Relaxed surfaces of BaMoSiO6 (Fddd)

Miller indices refer to the conventional cell with roughly a = 10.8 Å, b = 12.0 Å, c = 15.9 Å. A slab's termination, or an adsorbate's site, needn't be the most stable one. Unless it was free, the lattice is the bulk crystal's, which may come from another functional.

A (111) slab (8 Ba, 8 Mo, 48 O and 8 Si atoms), relaxed in r2SCAN with the first 28 atoms held:
72
Lattice="8.2883 0 0 -3.7277 8.9159 0 0 0 30.095" pbc="T T F"
O 1.769 5.738 12.209
O 3.335 7.89 12.159
Ba 4.074 4.233 12.441
O 1.511 3.199 12.607
O 2.992 1.012 12.723
O -2.375 7.066 12.902
O 0.319 0.856 13.024
Si 1.656 1.702 13.274
O -0.423 4.981 13.646
Mo 4.213 7.924 13.911
O 3.721 6.321 14.345
Ba -0.07 7.738 14.269
O 3.043 8.832 14.809
O 1.8 2.011 14.883
O -2.633 8.193 15.212
O 4.412 1.373 15.286
O 3.734 3.884 15.75
Ba -0.763 2.467 15.826
Mo 3.242 2.281 16.184
O -0.41 5.224 16.449
Si -2.489 8.502 16.821
O 2.576 0.433 17.071
O 1.542 3.139 17.193
O -0.097 0.276 17.372
O -2.344 7.006 17.488
Ba 3.382 5.972 17.654
O 4.12 2.314 17.936
O 5.686 4.466 17.886
O 2.842 6.085 7.559
O 1.231 3.501 7.811
O 5.44 5.903 8.172
Ba 0.099 5.868 8.384
Mo 3.875 5.783 8.897
O 0.286 8.756 9.061
Si 1.875 3.301 9.225
O 3.391 4.067 9.393
O 2.125 1.814 9.876
O 2.524 6.967 9.872
O 0.865 4.104 10.23
Mo 3.538 0.569 10.537
Ba 7.826 0.974 10.522
O -1.935 8.262 10.575
O 4.708 1.834 10.729
O 4.835 6.042 10.719
O -0.861 5.849 11.074
Si -2.161 6.851 11.321
Si 2.084 7.11 11.441
O 0.794 8.106 11.584
O -1.159 3.174 11.871
Mo 0.051 4.421 12.074
Mo -0.884 5.783 18.021
O 0.326 7.031 18.224
O 6.662 2.099 18.511
Si 5.372 3.095 18.654
Si 1.328 3.354 18.774
O 0.028 4.356 19.021
O 2.621 4.163 19.376
O 2.748 8.371 19.366
O 1.102 1.943 19.52
Ba 3.357 0.315 19.573
Mo 7.645 0.72 19.558
O -1.698 6.101 19.865
O 4.932 3.238 20.223
O -2.958 8.391 20.219
O 4.064 6.138 20.702
Si -2.708 6.903 20.87
O 7.169 1.449 21.034
Mo 3.58 4.421 21.198
Ba -0.932 4.337 21.711
O 2.015 4.302 21.923
O -2.064 6.704 22.284
O 4.613 4.12 22.536

A (100) slab (8 Ba, 8 Mo, 48 O and 8 Si atoms), relaxed in r2SCAN:
72
Lattice="10.0146 0 0 -2.4657 9.7064 0 0 0 26.2362" pbc="T T F"
O 4.203 3.51 7.864
O 8.354 6.196 7.864
O 1.525 3.193 8.069
O 1.017 6.513 8.069
O 8.402 3.091 8.167
Ba 6.278 4.853 8.238
O 4.154 6.615 8.167
O 0.018 1.061 8.614
O 2.524 8.646 8.614
Ba 2.504 0 8.812
Si 2.976 3.591 8.833
Si -0.434 6.115 8.833
Mo -0.094 2.767 8.912
Mo 2.636 6.939 8.912
O -0.162 4.747 9.654
O 2.704 4.959 9.654
O 3.116 2.377 9.997
O -0.574 7.329 9.997
O 0.168 2.518 10.799
O 2.374 7.188 10.799
O 4.035 0.048 11.024
O 5.784 2.112 10.962
O 6.773 7.595 10.962
O -1.493 9.658 11.024
Mo 4.176 2.134 11.606
Mo -1.635 7.573 11.606
Ba 7.511 0 11.677
Si 0.792 1.342 11.796
Si 1.749 8.364 11.796
Ba 1.271 4.853 11.989
O 4.109 3.757 12.192
O 8.447 5.949 12.192
O 2.142 1.864 12.492
O 0.4 7.843 12.492
O 9.599 1.267 12.908
O 2.957 8.44 12.908
O 4.592 1.267 13.328
O -2.05 8.44 13.328
O 7.149 1.864 13.744
O 5.407 7.843 13.744
O -0.898 3.757 14.044
O 3.44 5.949 14.044
Ba 6.278 4.853 14.247
Si 5.8 1.342 14.44
Si 6.757 8.364 14.44
Ba 2.504 0 14.559
Mo 9.184 2.134 14.63
Mo 3.373 7.573 14.63
O 9.042 0.048 15.212
O 3.514 9.658 15.212
O 0.776 2.112 15.275
O 1.765 7.595 15.275
O 5.175 2.518 15.437
O 7.381 7.188 15.437
O 8.123 2.377 16.239
O 4.433 7.329 16.239
O 4.845 4.747 16.582
O 7.711 4.959 16.582
Mo 4.913 2.767 17.324
Mo 7.643 6.939 17.324
Ba 7.511 0 17.424
Si 7.983 3.591 17.403
Si 4.573 6.115 17.403
O 5.025 1.061 17.622
O 7.531 8.646 17.622
Ba 1.271 4.853 17.999
O 3.395 3.091 18.069
O -0.853 6.615 18.069
O 6.532 3.193 18.167
O 6.024 6.513 18.167
O -0.805 3.51 18.372
O 3.346 6.196 18.372

A (110) slab (12 Ba, 12 Mo, 72 O and 12 Si atoms), relaxed in r2SCAN with the first 40 atoms held:
108
Lattice="8.2883 0 0 0 15.8105 0 0 0 28.1695" pbc="T T F"
O 4.537 1.136 12.023
O 0.393 14.674 12.023
O 2.992 3.204 12.127
O 7.136 12.606 12.127
Si 5.8 0.118 12.296
Si 1.656 4.071 12.296
Si 5.8 11.74 12.296
Si 1.656 15.693 12.296
O 0.319 3.204 12.465
O 4.463 12.606 12.465
O 7.063 1.136 12.569
O 2.918 14.674 12.569
O 3.734 7.149 13.482
O 7.878 8.661 13.482
O 1.353 0.749 13.609
O 1.8 5.089 13.58
O 5.944 10.722 13.58
O 5.497 15.062 13.609
Mo 7.941 1.976 14.107
Mo 3.797 13.834 14.107
O 4.412 4.709 14.232
Ba 7.526 5.929 14.205
Ba 3.382 9.882 14.205
O 0.268 11.102 14.232
Ba 3.657 1.976 14.51
O 6.771 3.197 14.483
O 2.627 12.614 14.483
Ba 7.802 13.834 14.51
Mo 3.242 5.929 14.608
Mo 7.387 9.882 14.608
O 1.095 2.816 15.135
O 1.542 7.157 15.107
O 5.686 8.654 15.107
O 5.239 12.994 15.135
O 7.449 0.756 15.233
O 3.305 15.055 15.233
O 4.12 6.769 16.146
O 8.265 9.041 16.146
O 2.576 4.701 16.25
O 6.72 11.109 16.25
O 0.049 8.672 7.208
O 5.493 8.838 7.242
O 2.732 8.001 7.395
Si 6.909 8.65 7.997
Si 1.386 8.552 8.152
Mo 3.924 9.176 8.358
O 1.061 5.328 8.571
O 4.579 11.023 8.633
O 2.108 9.955 8.662
O 6.824 7.216 8.781
O 7.043 9.993 8.983
O 4.007 0.69 9.324
O 3.669 5.405 9.404
Si 5.969 11.163 9.449
O 8.232 14.958 9.356
O 2.337 3.044 9.463
Si 2.279 4.704 9.461
O 0.94 7.843 9.538
O 6.49 12.685 9.451
O 7.084 4.67 9.719
Mo 8.021 6.126 9.771
O 4.301 8.424 9.805
Ba 7.909 1.947 10.162
O 5.04 2.978 10.237
Ba 3.802 13.935 10.165
O 0.873 12.592 10.311
Mo 3.663 1.951 10.451
Mo 7.874 13.761 10.539
O 1.481 5.034 10.934
O 1.94 0.749 10.968
O 5.733 10.719 11.005
O 6.11 15.032 10.975
Ba 0.375 9.94 11.241
Ba 4.931 5.461 11.411
O 7.62 6.628 11.402
Si 1.278 8.056 16.426
Si 5.375 11.985 16.448
Si 1.221 3.82 16.456
Si 5.425 7.802 16.463
O 4.014 11.137 16.528
O 6.712 6.823 16.63
O 2.543 9.045 16.576
O 8.139 4.577 16.695
O 8.018 14.143 17
O 1.516 2.704 17.662
O 1.001 7.097 17.669
O 5.07 8.699 17.728
O 5.621 12.866 17.765
Mo 3.325 9.933 18.32
Mo 7.554 6.17 18.423
O 5.398 15.174 18.421
O 1.921 11.011 18.461
Mo 7.111 14.528 18.486
Ba 3.287 13.514 18.607
O 6.059 5.203 18.675
Ba 3.23 6.018 18.671
Ba 7.212 10.382 18.73
O 7.821 0.269 19.026
O 2.721 0.313 19.063
Ba 7.177 2.83 19.122
Mo 2.409 2.016 19.181
O 4.515 10.86 19.248
O 0.403 5.117 19.306
O 2.897 8.579 19.332
O 3.898 2.925 19.36
O 7.275 7.578 19.383
O 7.497 13.307 19.679
O 1.323 2.352 20.482

A (131) slab (12 Ba, 12 Mo, 72 O and 12 Si atoms), relaxed in r2SCAN with the first 46 atoms held:
108
Lattice="9.6638 0 0 -0.0725 14.9624 0 0 0 29.5428" pbc="T T F"
O 7.556 7.725 12.343
Ba 2.261 13.012 12.505
O 7.128 14.698 12.572
O 8.322 2.303 12.748
Mo 7.248 5.838 12.776
Mo 5.613 10.939 13.03
O 4.539 14.474 13.058
O 5.733 2.079 13.234
Ba 0.936 3.765 13.301
O 5.305 9.052 13.463
Si 7.169 2.637 13.809
O 9.371 14.829 13.846
O 6.94 4.263 13.903
O 4.324 11.663 13.932
O 2.368 0.38 14
Mo 4.051 1.385 13.964
O 1.708 7.657 14.1
O 5.8 6.563 14.2
Ba 8.965 9.173 14.235
O 6.902 11.137 14.169
O 8.695 6.424 14.262
O 3.343 2.862 14.527
Si 5.535 8.046 14.744
Si 0.932 0.441 14.799
O 3.124 5.624 15.016
O 0.666 1.924 15.343
O 7.435 2.062 15.28
Ba 7.093 14.275 15.308
O 4.758 0.829 15.443
O 9.156 12.312 15.374
O 4.098 8.107 15.543
O 9.19 4.223 15.64
Mo 2.416 7.101 15.579
O 2.07 11.786 15.611
Si 8.961 5.849 15.733
O 6.687 8.62 15.697
O 1.089 14.396 16.08
Ba 5.531 4.721 16.242
O 0.734 6.408 16.309
O 1.855 8.975 16.485
Mo 0.781 12.509 16.513
Mo 8.883 2.649 16.766
O 7.809 6.183 16.795
O 8.93 8.75 16.971
Ba 4.133 10.437 17.038
O 8.575 0.762 17.2
O 1.85 14.275 7.944
O 4.577 14.407 7.956
O 4.309 10.234 9.044
Mo 3.168 14.484 8.966
Ba 6.075 12.34 9.155
O 3.052 1.496 9.403
O 8.669 11.695 9.504
O 1.666 10.568 9.661
O 3.356 12.634 9.68
O 6.457 7.903 9.9
Si 3.294 11.019 9.96
O 8.022 0.995 10.355
O 8.911 8.947 10.431
Mo -0.004 10.615 10.394
Ba 5.674 2.314 10.539
O 5.394 14.692 10.507
O 2.463 14.678 10.847
Si 2.401 1.321 10.944
Ba 4.28 8.131 10.881
Si 7.33 8.62 10.979
O 9.557 14.021 11.282
O 0.873 1.658 11.419
O 6.729 10.067 11.445
O 3.547 10.669 11.517
O 5.953 5.57 11.65
Mo 8.857 0.501 11.779
O 3.416 2.073 11.942
O 8.585 5.125 11.94
O 5.853 12.494 11.86
O 0.162 11.105 12.037
Si 5.69 14.144 11.983
O 6.233 12.343 17.506
O 7.546 3.361 17.603
O 3.051 6.413 17.601
Si 0.705 9.305 17.559
O 0.541 10.955 17.683
Mo 7.274 7.985 17.764
O 0.514 2.916 17.893
O 2.847 12.78 18.026
O 5.594 6.828 18.124
O 9.329 13.381 18.098
O 6.501 9.428 18.261
Si 4.066 7.165 18.598
Si 8.728 14.828 18.564
Ba 2.187 0.355 18.662
O 3.932 8.77 18.696
Ba 0.793 6.172 19.004
O 1 8.757 19.036
Mo 6.398 12.834 19.149
O 7.147 14.502 19.112
O 8.109 7.491 19.188
O 0.01 0.583 19.643
Si 3.1 12.43 19.583
O 3.038 10.815 19.862
O 4.728 12.881 19.881
O 7.389 11.754 20.039
O 3.415 6.99 20.14
Ba 0.319 11.108 20.388
O 2.085 13.214 20.499
Mo 3.227 8.965 20.577
O 1.818 9.041 21.587
O 4.544 9.174 21.598
